Relaxed surfaces of TiInSeBr5 (P2)

Miller indices refer to the conventional cell with roughly a = 6.5 Å, b = 11.4 Å, c = 6.6 Å, beta = 108.9°. A slab's termination, or an adsorbate's site, needn't be the most stable one. Unless it was free, the lattice is the bulk crystal's, which may come from another functional.

A (001) slab (20 Br, 4 In, 4 Se and 4 Ti atoms), relaxed in r2SCAN+rVV10:
32
Lattice="6.494 0 0 0 11.4206 0 0 0 24.0599" pbc="T T F"
Br 5.401 7.599 7.329
Br 2.15 9.363 7.287
Br 5.528 0.092 7.407
Br 2.105 1.928 7.437
Br 2.299 5.481 7.375
Se 5.304 3.603 7.529
Ti 0.01 2.088 8.93
Ti 3.257 3.637 8.928
In 3.244 7.503 8.883
In 6.49 9.533 8.883
Se 1.219 3.592 10.344
Br 0.972 0.057 10.412
Br 4.408 1.926 10.42
Br 1.07 7.582 10.415
Br 4.193 5.514 10.454
Br 4.316 9.386 10.451
Br 3.394 0.057 13.648
Br 6.451 1.926 13.64
Br 0.173 5.514 13.605
Br 3.296 7.582 13.645
Br 0.049 9.386 13.609
Se 3.147 3.592 13.716
Ti 4.355 2.088 15.13
Ti 1.109 3.637 15.132
In 1.122 7.503 15.177
In 4.37 9.533 15.177
Se 5.555 3.603 16.53
Br 2.26 1.928 16.623
Br 5.331 0.092 16.653
Br 2.067 5.481 16.685
Br 5.459 7.599 16.731
Br 2.216 9.363 16.773

A (001) slab (20 Br, 4 In, 4 Se and 4 Ti atoms), relaxed in HSE06+D4 with the first 16 atoms held:
32
Lattice="6.494 0 0 0 11.4206 0 0 0 24.0599" pbc="T T F"
Br 2.15 9.363 6.037
Br 2.299 5.481 6.125
Br 5.401 7.599 6.079
Br 5.528 0.092 6.157
Br 2.105 1.928 6.187
Se 5.304 3.603 6.279
In 3.244 7.503 7.633
In 6.49 9.533 7.633
Ti 0.01 2.088 7.68
Ti 3.257 3.637 7.678
Se 1.219 3.592 9.094
Br 0.972 0.057 9.162
Br 4.408 1.926 9.17
Br 4.193 5.514 9.204
Br 1.07 7.582 9.165
Br 4.316 9.386 9.201
Br 3.403 0.066 12.411
Br 6.439 1.936 12.408
Br 0.195 5.505 12.366
Br 3.295 7.594 12.409
Br 0.048 9.38 12.371
Se 3.132 3.573 12.479
Ti 4.352 2.089 13.883
Ti 1.107 3.632 13.885
In 1.123 7.501 13.926
In 4.371 9.54 13.927
Se 5.562 3.593 15.272
Br 5.318 0.1 15.399
Br 2.266 1.936 15.365
Br 2.045 5.474 15.43
Br 5.464 7.608 15.469
Br 2.22 9.357 15.512
